Computed properties of Ta7CrAu4 (I4mm)

This crystal was modelled from Nb2Au (P4/nmm; itself a constructed crystal) by replacing 87.5% of the Nb by Ta in an ordered pattern, then replacing Nb by Cr.

Method
We optimised the atoms and lattice with plane-wave r2SCAN in our DFT code, keeping the symmetry. For comparison we relaxed it with the hybrid HSE06 (our DFT code), PBEsol (our DFT code) and the machine-learned potential PET-OMat-S.

Computing times, on virtual CPUs of a shared AMD EPYC server
Method | k-points | One run
r2SCAN (our DFT code) | 7×7×7 | 2.9 min on 1 CPU
r2SCAN (GPAW) | 7×7×7 | not given
PBEsol (our DFT code) | 7×7×7 | 98 s on 1 CPU
v2-sregTM (VASP) | 7×7×7 | not given
r2SCAN (our DFT code, second run) | 7×7×7 | 2 min on 1 CPU
HSE06 (our DFT code) | 7×7×7 | 1.8 min on 16 CPUs
HISS (our DFT code) | 7×7×7 | 94 s on 16 CPUs
PET-OMat-S | n/a | under 1 s on 1 CPU
One run is the wall time to compute the 12-atom cell from scratch, at fixed geometry with those k-points, plus any analysis of its bands, orbitals and charges, which differs between methods.

The properties listed below are for a state with no moment on Cr. HSE06 tends to make a metal's bands too wide and its moments too large, so a GGA is often nearer to measurement. The density of states is a broadened average over interpolated bands, and can be 20% or more from the value at the Fermi level itself.

Structure
The crystal is tetragonal (I4mm). Its primitive cell in POSCAR format:
Ta7CrAu4
1.0
-3.3099 3.3099 0
-3.3099 -3.3099 0
3.3099 0 9.4052
Ta Cr Au
7 1 4
Direct
0.7886 0.7886 0.0772
0.2886 0.2886 0.0772
0.7061 0.2061 0.9123
0.1259 0.1259 0.7518
0.6259 0.6259 0.7518
0.3775 0.8775 0.2551
0.877 0.377 0.254
0.2069 0.7069 0.9138
0.9575 0.9575 0.4149
0.4575 0.4575 0.4149
0.5433 0.0433 0.5866
0.0452 0.5452 0.5905

Properties
Method | Formation energy (eV/atom) | Volume per atom (Å³) | Bulk modulus (GPa) | Density of states within 0.4 eV of E_F (states/eV per atom)
r2SCAN | −0.059 | 17.17 | n/a | 0.56
HSE06 | −0.020 | 17.16 | n/a | 0.41
PBEsol | −0.081 | 16.85 | n/a | 0.62
PET-OMat-S | −0.063 | 17.45 | 190 | n/a

It has no band gap in r2SCAN, and the states at the Fermi level are mainly Ta d. It has none in HSE06 or HISS either.

Stability
At 0 K, PET-OMat-S finds no imaginary vibration in a supercell of 48 atoms.